Relaxed structures from a DFT study of a C dangling bond (backed by three Si, a C adatom on the hollow site) near the interface of SiO2 on the polar faces of 4H-SiC (model 3)

They can include metastable forms and reference structures, such as a clean host or a free molecule. Learned potentials proposed many of the starting structures, and made any amorphous part.

A periodic cell (C182H15O124Si238, charge -1), relaxed in HSE06:
559
Lattice="10.6704 11.089 0 -11.524 11.089 0 -0.2774 0.1456 26.3739" pbc="T T T"
C 4.114 4.496 0.612
C 3.269 7.486 0.593
C 3.686 15.584 0.613
C 2.843 18.573 0.593
C -0.972 3.014 0.739
C -5.593 9.645 0.688
C 5.503 9.647 0.688
C -3.496 11.879 0.682
C 7.602 11.879 0.68
C -6.5 12.616 0.71
C 4.597 12.616 0.711
C -1.399 14.103 0.741
C -4.395 14.855 0.685
C 6.701 14.854 0.686
C 0.033 0.055 0.756
C 1.952 2.183 0.756
C 1.149 5.222 0.754
C -1.806 5.97 0.799
C -4.791 6.71 0.771
C 6.307 6.711 0.769
C 0.329 8.174 0.8
C -2.589 8.98 0.822
C 8.508 8.98 0.822
C -8.69 10.413 0.839
C 2.406 10.413 0.839
C -0.394 11.144 0.757
C 1.525 13.273 0.757
C 0.722 16.31 0.755
C -2.233 17.058 0.8
C -0.098 19.262 0.801
Si -7.815 13.841 1.246
Si 3.281 13.841 1.248
Si 0.722 3.499 1.348
Si -2.254 4.244 1.33
Si 2.86 5.741 1.273
Si -6.091 7.941 1.31
Si 5.006 7.942 1.309
Si -6.915 10.886 1.291
Si 4.181 10.886 1.292
Si -1.757 12.355 1.287
Si 9.341 12.355 1.286
Si -4.792 13.118 1.319
Si 6.305 13.117 1.319
Si 0.294 14.588 1.349
Si -2.681 15.333 1.331
Si -5.682 16.072 1.311
Si 5.414 16.071 1.312
Si 2.433 16.83 1.274
Si -0.11 6.457 1.377
Si -3.074 7.206 1.357
Si 2.025 8.66 1.381
Si -0.873 9.447 1.416
Si -3.926 10.183 1.376
Si 7.172 10.183 1.375
Si -0.537 17.546 1.378
Si -3.5 18.295 1.357
Si 1.598 19.749 1.38
Si -1.299 20.535 1.417
Si -9.903 11.634 1.63
Si 1.194 11.634 1.63
C 0.743 3.499 3.236
C -2.247 4.237 3.221
C 2.881 5.731 3.182
C -3.085 7.217 3.238
C -6.093 7.942 3.203
C 5.005 7.942 3.203
C -3.935 10.163 3.245
C 7.162 10.163 3.244
C -6.933 10.888 3.203
C 4.164 10.888 3.203
C -1.798 12.365 3.206
C 9.299 12.365 3.205
C -4.801 13.111 3.204
C 6.297 13.111 3.204
C -7.806 13.851 3.17
C 3.291 13.85 3.171
C 0.316 14.588 3.238
C -2.674 15.326 3.221
C -5.67 16.069 3.198
C 5.427 16.069 3.199
C 2.454 16.82 3.182
C -3.512 18.306 3.237
C -0.102 6.46 3.257
C 2.036 8.666 3.265
C -0.924 9.426 3.29
C -0.529 17.549 3.258
C 1.61 19.755 3.264
C -1.35 20.515 3.29
C -9.913 11.632 3.417
C 1.184 11.632 3.418
Si 2.455 4.002 3.833
Si -3.526 5.475 3.842
Si 4.58 6.216 3.836
Si -3.089 13.599 3.843
Si 8.009 13.598 3.841
Si -6.092 14.345 3.825
Si 5.005 14.345 3.824
Si 2.027 15.091 3.834
Si -3.953 16.564 3.843
Si 4.152 17.305 3.836
Si 0.307 1.794 3.912
Si -0.536 4.737 3.865
Si 1.607 6.944 3.875
Si -1.375 7.697 3.885
Si -4.379 8.433 3.854
Si 6.718 8.432 3.853
Si -7.358 9.17 3.866
Si 3.739 9.169 3.866
Si -2.222 10.653 3.879
Si 8.876 10.653 3.877
Si -5.227 11.387 3.852
Si 5.87 11.387 3.851
Si -8.183 12.138 3.891
Si 2.914 12.137 3.891
Si -0.12 12.883 3.913
Si -0.964 15.826 3.867
Si 1.18 18.034 3.876
Si -1.802 18.786 3.885
Si 0.764 9.886 3.951
Si 0.338 20.975 3.951
C 2.46 4.001 5.733
C -3.523 5.475 5.734
C 4.585 6.217 5.729
C -4.379 8.428 5.743
C 6.718 8.428 5.742
C -5.226 11.383 5.742
C 5.872 11.383 5.741
C -3.09 13.601 5.737
C 8.008 13.601 5.735
C -6.084 14.345 5.72
C 5.013 14.345 5.72
C 2.033 15.09 5.734
C -3.949 16.564 5.734
C 4.157 17.306 5.729
C 0.318 1.788 5.787
C -0.527 4.74 5.755
C 1.61 6.951 5.764
C -1.38 7.696 5.771
C -7.36 9.174 5.757
C 3.737 9.173 5.757
C 0.759 9.901 5.82
C -2.231 10.648 5.766
C 8.867 10.647 5.765
C -8.197 12.135 5.773
C 2.9 12.135 5.773
C -0.109 12.877 5.788
C -0.955 15.829 5.756
C 1.182 18.04 5.764
C -1.807 18.785 5.771
C 0.332 20.99 5.82
Si 5.436 16.073 6.35
Si 0.757 3.514 6.387
Si -2.235 4.243 6.357
Si 2.886 5.721 6.378
Si -0.097 6.465 6.39
Si -3.092 7.201 6.369
Si -6.086 7.936 6.374
Si 5.012 7.935 6.374
Si 2.04 8.669 6.413
Si -0.956 9.415 6.415
Si -3.943 10.149 6.374
Si 7.154 10.148 6.372
Si -6.927 10.894 6.387
Si 4.17 10.893 6.385
Si -9.914 11.642 6.408
Si 1.182 11.642 6.408
Si -1.813 12.374 6.387
Si 9.285 12.373 6.385
Si -4.803 13.112 6.354
Si 6.295 13.111 6.35
Si -7.784 13.863 6.372
Si 3.312 13.863 6.371
Si 0.328 14.603 6.389
Si -2.663 15.332 6.362
Si -5.66 16.072 6.353
Si 2.458 16.81 6.378
Si -0.524 17.554 6.392
Si -3.519 18.289 6.37
Si 1.613 19.758 6.413
Si -1.382 20.504 6.415
C -2.226 4.248 8.234
C -3.084 7.202 8.248
C -4.804 13.107 8.231
C 6.293 13.107 8.229
C -7.791 13.861 8.248
C 3.306 13.861 8.248
C -2.654 15.336 8.237
C -5.662 16.073 8.234
C 5.435 16.074 8.232
C -3.511 18.291 8.248
C 0.762 3.513 8.271
C 2.883 5.723 8.264
C -0.09 6.475 8.276
C -6.089 7.933 8.258
C 5.009 7.932 8.257
C 2.035 8.674 8.297
C -0.952 9.419 8.3
C -3.941 10.14 8.256
C 7.156 10.139 8.254
C -6.935 10.891 8.264
C 4.162 10.891 8.262
C -9.919 11.643 8.296
C 1.178 11.643 8.296
C -1.808 12.369 8.256
C 9.289 12.368 8.255
C 0.334 14.602 8.273
C 2.455 16.813 8.264
C -0.517 17.564 8.277
C 1.608 19.763 8.297
C -1.379 20.508 8.3
Si -3.941 3.753 8.831
Si -4.368 14.841 8.842
Si 2.042 2.282 8.921
Si -0.95 3.002 8.872
Si 4.153 4.487 8.892
Si 1.181 5.239 8.912
Si -1.797 5.979 8.878
Si -4.789 6.712 8.865
Si 6.309 6.71 8.87
Si 3.307 7.437 8.924
Si 0.33 8.196 8.946
Si -2.654 8.915 8.92
Si -5.653 9.657 8.885
Si 5.445 9.656 8.883
Si -8.639 10.401 8.919
Si 2.458 10.401 8.917
Si -0.536 11.147 8.932
Si 10.563 11.146 8.931
Si -3.516 11.871 8.865
Si 7.582 11.869 8.859
Si -6.52 12.626 8.876
Si 4.576 12.625 8.869
Si 1.613 13.372 8.92
Si -1.379 14.092 8.878
Si 3.724 15.578 8.887
Si 0.752 16.328 8.914
Si -2.226 17.067 8.883
Si 2.879 18.527 8.924
Si -0.098 19.285 8.947
Si -3.081 20.002 8.921
C -0.949 2.992 10.746
C -3.936 3.755 10.69
C -4.78 6.715 10.738
C -3.52 11.857 10.728
C 7.576 11.858 10.726
C 4.566 12.624 10.748
C -1.375 14.08 10.749
C -4.362 14.842 10.701
C -5.206 17.804 10.739
C -0.115 0.066 10.835
C 4.143 4.487 10.776
C 1.176 5.243 10.806
C -1.778 5.983 10.758
C 3.298 7.433 10.828
C -2.641 8.903 10.827
C -5.655 9.649 10.765
C 5.442 9.65 10.762
C -8.643 10.405 10.808
C 2.455 10.406 10.806
C -0.541 11.155 10.835
C -6.532 12.624 10.752
C -9.478 13.378 10.822
C 1.619 13.378 10.822
C 3.717 15.579 10.776
C 0.749 16.332 10.807
C -2.207 17.074 10.759
C 2.87 18.522 10.829
C -3.069 19.993 10.826
C 0.337 8.211 10.861
C -0.09 19.301 10.86
Si -2.216 4.247 11.3
Si -5.224 4.986 11.296
Si -4.802 13.108 11.293
Si 6.295 13.11 11.271
Si -2.642 15.337 11.32
Si -5.651 16.075 11.315
Si 0.74 3.517 11.405
Si -3.074 7.159 11.429
Si -6.075 7.92 11.385
Si 5.025 7.917 11.386
Si -3.942 10.14 11.382
Si 7.155 10.137 11.38
Si -6.926 10.894 11.391
Si 4.172 10.891 11.386
Si 1.178 11.649 11.434
Si -9.918 11.651 11.435
Si -1.86 12.384 11.434
Si 9.239 12.382 11.42
Si 0.309 14.605 11.409
Si -3.502 18.245 11.442
Si 2.874 5.701 11.474
Si -0.085 6.479 11.457
Si -9.049 8.698 11.493
Si 2.051 8.697 11.49
Si -0.948 9.441 11.511
Si -7.76 13.87 11.479
Si 3.333 13.869 11.465
Si 2.442 16.792 11.474
Si -0.517 17.569 11.46
Si -1.377 20.527 11.511
C -2.188 4.259 13.119
C -5.241 4.991 13.108
C -4.814 13.055 13.088
C 6.29 13.09 13.077
C -2.581 15.36 13.125
C -5.693 16.102 13.113
C -3.953 10.102 13.249
C 7.14 10.115 13.25
C 0.707 3.526 13.282
C -3.069 7.106 13.35
C -6.069 7.882 13.255
C 5.027 7.896 13.253
C -6.913 10.878 13.269
C 4.191 10.892 13.266
C -9.918 11.683 13.314
C 1.182 11.685 13.312
C -1.916 12.398 13.342
C 9.183 12.397 13.343
C 0.293 14.611 13.283
C -3.497 18.197 13.349
C 2.854 5.684 13.424
C -0.064 6.495 13.373
C -9.015 8.725 13.428
C 2.083 8.729 13.423
C -7.726 13.876 13.437
C 3.373 13.877 13.442
C 2.437 16.77 13.43
C -0.482 17.591 13.369
C -0.942 9.465 13.467
C -1.369 20.556 13.467
Si 0.24 1.802 13.828
Si -2.814 2.66 13.84
Si 4.625 6.152 13.848
Si 6.747 8.347 13.826
Si -4.353 8.353 13.827
Si -5.202 11.413 13.762
Si 5.9 11.427 13.758
Si -0.198 12.891 13.826
Si -0.582 4.768 13.877
Si -3.56 5.268 13.861
Si -8.159 12.126 13.906
Si 2.933 12.119 13.908
Si -3.279 13.787 13.877
Si -5.821 14.409 13.908
Si 5.224 14.394 13.87
Si -0.997 15.862 13.874
Si -3.999 16.303 13.897
Si 4.205 17.231 13.851
Si 2.397 3.914 14.024
Si 1.648 7.002 14.027
Si -1.384 7.691 13.999
Si -7.241 9.164 13.958
Si 3.86 9.169 13.953
Si -2.32 10.676 13.982
Si 8.778 10.665 13.983
Si 1.963 15.005 14.032
Si 1.217 18.091 14.03
Si -1.819 18.773 13.997
Si -10.292 10.001 14.058
Si 0.807 10.002 14.056
C -4.357 14.827 15.006
C -3.933 3.734 15.082
O 0.087 1.877 15.439
O -5.094 11.588 15.381
O 6.028 11.656 15.372
O -0.328 12.956 15.439
O -0.886 4.846 15.509
O 4.811 5.986 15.462
H -1.405 7.657 15.482
O -4.385 8.242 15.45
O 6.712 8.265 15.451
O -8.108 11.938 15.529
O 2.994 11.938 15.531
O -1.246 15.96 15.508
O 4.429 17.02 15.461
H -1.825 18.752 15.479
O -6.863 9.127 15.588
O 4.233 9.152 15.584
O -2.636 10.674 15.615
O 8.46 10.685 15.618
O 2.045 3.644 15.658
O 1.758 7.203 15.666
O -10.088 10.253 15.704
O 1.013 10.255 15.702
O 1.628 14.727 15.664
O 1.324 18.275 15.673
H -3.929 3.726 16.167
Si -3.984 11.091 16.436
Si 7.111 11.102 16.433
Si 1.013 2.658 16.5
Si -5.533 8.737 16.476
Si 5.556 8.744 16.473
Si 0.581 13.746 16.503
Si -9.131 11.268 16.58
Si 1.965 11.27 16.582
Si -0.577 4.894 17.092
Si 4.714 6.054 17.056
Si -1.005 15.982 17.096
Si 4.289 17.132 17.054
Si 1.865 6.768 17.22
Si 1.434 17.845 17.228
O -4.776 9.927 17.271
O 6.301 9.954 17.259
O -9.827 12.546 17.32
O 1.275 12.549 17.324
O 0.005 3.439 17.495
O 0.594 5.88 17.502
O 3.18 5.899 17.493
O -5.865 7.52 17.488
O 5.223 7.539 17.494
O -3.604 12.259 17.459
O 7.483 12.284 17.453
O -0.429 14.521 17.498
O 0.179 16.948 17.542
O 2.758 16.977 17.481
O -8.384 10.548 17.805
O 2.71 10.547 17.808
O 5.079 15.938 17.781
O -6.026 15.962 17.793
O -1.762 5.498 18.024
O -2.186 16.601 18.023
O 1.819 7.866 18.409
O 1.405 18.95 18.412
Si 7.18 12.747 18.945
Si -3.913 12.752 18.936
O -4.476 14.259 19.007
O 6.617 14.259 18.996
Si -5.78 15.19 19.178
Si 5.307 15.186 19.187
Si -1.467 6.279 19.44
O -0.581 7.653 19.434
Si -8.51 10.544 19.416
Si 2.583 10.539 19.418
Si -1.889 17.375 19.436
O -1.002 18.751 19.433
O -7.04 14.269 19.623
O 4.053 14.263 19.626
Si 0.918 8.226 19.715
O -4.985 11.772 19.676
O 6.106 11.77 19.676
Si 0.498 19.316 19.713
O -9.927 9.837 19.836
O 1.165 9.835 19.84
O -2.522 12.68 19.77
O 8.573 12.673 19.769
O -7.259 9.628 19.912
O 3.836 9.625 19.912
O -2.918 6.699 19.991
O -3.335 17.798 20.001
O -8.451 12.038 20.057
O 2.643 12.033 20.062
O -5.097 5.219 20.316
O -5.51 16.301 20.323
O -0.694 5.188 20.371
O -1.113 16.285 20.369
O -5.218 7.87 20.507
O 5.878 7.865 20.51
Si -7.662 13.279 20.748
Si -4.318 6.558 20.769
Si 3.428 13.273 20.755
Si -4.739 17.642 20.77
Si -6.313 8.944 21.028
Si 4.782 8.936 21.027
O 1.372 7.63 21.165
O 0.951 18.722 21.164
Si -5.235 11.696 21.281
Si 5.857 11.69 21.285
Si -2.464 12.77 21.371
Si 8.635 12.756 21.374
O -5.503 10.166 21.735
O 5.59 10.161 21.735
O -6.489 12.633 21.662
O 4.606 12.631 21.663
O -8.584 14.149 21.747
O -1.647 3.157 21.806
Si -0.735 4.48 21.819
O 2.511 14.149 21.75
O -2.081 14.262 21.808
Si -1.162 15.58 21.815
O -7.273 8.143 22.042
O 3.818 8.143 22.042
O -1.403 11.739 22.009
O 9.691 11.718 22.005
O -3.914 12.33 21.971
O 7.181 12.325 21.967
O 2.802 5.709 22.096
O 2.379 16.797 22.095
O -3.976 6.375 22.345
Si 2.478 7.285 22.295
Si 2.057 18.375 22.294
O 0.709 4.147 22.428
O 0.281 15.239 22.427
O -4.4 17.47 22.351
Si 2.309 4.259 22.616
Si 1.879 15.351 22.617
O -1.464 5.507 22.809
O -1.881 16.616 22.803
O -2.34 9.636 23.279
O 8.766 9.618 23.279
Si -2.851 5.988 23.426
Si -3.274 17.073 23.425
Si 9.502 11.05 23.455
Si -1.598 11.065 23.455
O 2.031 7.603 23.858
O 1.609 18.689 23.858
O -11.225 11.045 24.127
O -0.13 11.047 24.127
O 2.708 4.192 24.201
O 2.278 15.282 24.202
O -2.427 7.275 24.285
O -2.868 18.352 24.306
Si -3.026 8.737 24.434
Si -3.455 19.819 24.437
O -3.374 4.936 24.505
O -4.631 8.626 24.542
O 6.463 8.636 24.54
O -2.505 11.916 24.476
O 8.588 11.9 24.469
O -3.781 16.001 24.493
O -6.256 15.208 24.626
O 4.835 15.19 24.629
O -7.123 9.101 24.699
O 3.971 9.106 24.698
O -5.14 11.103 24.687
O 5.947 11.115 24.687
O -4.387 13.518 24.679
O 6.735 13.528 24.676
O 4.076 6.4 24.771
O 3.654 17.484 24.772
Si 3.909 4.818 25.116
Si -7.92 7.725 25.057
Si 3.173 7.73 25.056
Si 3.481 15.902 25.118
Si -5.705 9.672 25.209
Si 5.388 9.68 25.209
Si -3.937 12.082 25.205
Si 7.161 12.083 25.202
Si -4.775 14.965 25.206
Si 6.32 14.966 25.209
Si -10.704 11.488 25.579
Si 0.391 11.489 25.58
O 1.361 1.968 25.731
O 0.934 13.058 25.732
O -2.541 9.408 25.812
O 8.556 9.407 25.812
O -9.357 10.557 25.806
O 1.738 10.557 25.806
H -1.215 3.183 26.016
H 0.817 5.359 26.031
H 6.048 6.858 26.049
H -6.77 12.744 25.986
H 4.326 12.745 25.987
H -1.641 14.271 26.018
H 0.389 16.448 26.032
H -2.054 6.135 26.085
H -5.048 6.857 26.051
H 0.05 8.331 26.078
H -2.48 17.222 26.085
H -0.377 19.419 26.078
